Relaxed structures: Zn0.5625Cd0.4375Se/Hg0.0625Zn0.1875Cd0.125Mg0.625Se on InP(001)

Each layer is strained to the substrate's lattice, and an alloy is one quasirandom cell.

Bulk Hg0.0625Zn0.1875Cd0.125Mg0.625Se, strained in its (001) plane (2 Cd, 1 Hg, 10 Mg, 16 Se and 3 Zn atoms), relaxed in r2SCAN+rVV10:
32
Lattice="8.3226 0 0 0 8.3226 0 0 0 11.9193" pbc="T T T"
Mg 0.052 0.006 0.691
Hg 4.146 0.019 0.704
Mg 0.015 4.149 0.71
Mg 4.153 4.155 0.739
Se 6.333 0.004 2.243
Se 2.074 4.041 2.228
Se 6.253 4.166 2.199
Se 2.027 0.106 2.309
Zn 2.061 2.102 3.744
Mg 6.245 2.094 3.719
Cd 2.068 6.209 3.728
Mg 6.261 6.24 3.714
Se 4.09 2.148 5.14
Se 0.059 2.075 5.187
Se 4.215 6.197 5.237
Se 8.275 6.227 5.295
Mg 0.058 0.014 6.728
Cd 4.124 0.039 6.737
Mg 0.004 4.122 6.735
Mg 4.107 4.155 6.753
Se 6.309 0.008 8.218
Se 6.228 4.148 8.182
Se 2.051 4.158 8.297
Se 2.041 0 8.363
Zn 2.058 2.1 9.695
Mg 6.258 2.082 9.671
Zn 2.06 6.218 9.694
Mg 6.256 6.238 9.668
Se 0.05 2.084 11.119
Se 4.106 2.162 11.051
Se 0.059 6.232 11.136
Se 4.099 6.173 11.075

A superlattice of the two layers (14 Cd, 2 Hg, 15 Mg, 48 Se and 17 Zn atoms), relaxed in r2SCAN:
96
Lattice="8.3226 0 0 0 8.3226 0 0 0 35.2635" pbc="T T T"
Zn 0.025 0.043 0.594
Zn 4.134 0.043 0.584
Cd 4.132 4.111 0.648
Zn 0.03 4.119 0.671
Se 6.236 0.039 1.876
Se 2.085 0.096 1.966
Se 6.348 4.147 2.075
Se 1.98 4.047 2.167
Zn 2.059 1.998 3.526
Cd 2.07 6.302 3.546
Cd 6.258 6.325 3.544
Cd 6.248 2.018 3.604
Se 0.132 1.948 5.038
Se 4.02 1.96 5.015
Se 4.163 6.347 5.144
Se 0.002 6.349 5.167
Zn 4.115 0.032 6.545
Cd 0.054 4.108 6.548
Cd 4.111 4.113 6.544
Zn 0.041 0.029 6.552
Se 6.248 0.12 7.832
Se 2.068 0.001 7.969
Se 6.243 4.044 8.076
Se 2.084 4.165 8.216
Zn 2.061 2.01 9.422
Zn 6.267 2.002 9.405
Zn 2.059 6.32 9.431
Cd 6.272 6.319 9.412
Se 4.167 1.935 10.712
Se 0.002 2.041 10.798
Se 4.05 6.373 10.838
Se 0.12 6.267 10.925
Zn 0.038 0.034 12.245
Zn 0.041 4.117 12.174
Cd 4.121 4.114 12.187
Zn 4.126 0.037 12.252
Se 6.245 8.32 13.519
Se 6.363 4.173 13.561
Se 2.079 0.122 13.651
Se 1.961 4.037 13.696
Cd 6.277 2.071 15.133
Cd 2.052 6.256 15.127
Zn 2.046 2.066 15.155
Cd 6.287 6.263 15.156
Se 4.062 2.164 16.557
Se 0.103 2.064 16.658
Se 4.16 6.174 16.703
Se 0.019 6.254 16.805
Mg 0.021 0.044 18.206
Hg 4.145 0.06 18.188
Mg 0.012 4.115 18.181
Mg 4.149 4.118 18.208
Se 6.312 0.023 19.742
Se 2.07 4.035 19.688
Se 6.249 4.139 19.658
Se 2.02 0.122 19.782
Zn 2.059 2.108 21.216
Mg 6.25 2.105 21.2
Cd 2.064 6.211 21.175
Mg 6.256 6.222 21.151
Se 4.093 2.148 22.596
Se 0.058 2.093 22.653
Se 4.217 6.186 22.673
Se 8.264 6.239 22.729
Mg 0.042 0.02 24.158
Cd 4.125 0.028 24.169
Mg 0.019 4.149 24.17
Mg 4.122 4.149 24.185
Se 6.238 4.154 25.598
Se 6.305 0.008 25.653
Se 2.064 4.165 25.71
Se 2.03 0 25.777
Zn 2.057 2.105 27.097
Mg 6.254 2.096 27.079
Zn 2.059 6.22 27.103
Mg 6.256 6.227 27.081
Se 0.044 2.105 28.513
Se 4.105 2.165 28.454
Se 0.055 6.221 28.537
Se 4.1 6.163 28.479
Mg 0.038 0.014 29.963
Hg 4.147 0.014 30.015
Mg 0.022 4.149 30.038
Mg 4.136 4.149 30.059
Se 6.246 4.175 31.507
Se 6.353 8.311 31.529
Se 1.996 0.108 31.574
Se 2.073 4.05 31.553
Zn 2.05 2.082 33.025
Mg 6.274 2.081 32.977
Cd 2.05 6.237 33.024
Mg 6.283 6.244 33.02
Se 4.112 1.983 34.351
Se 0.053 2.107 34.479
Se 4.212 6.337 34.498
Se 8.288 6.217 34.625
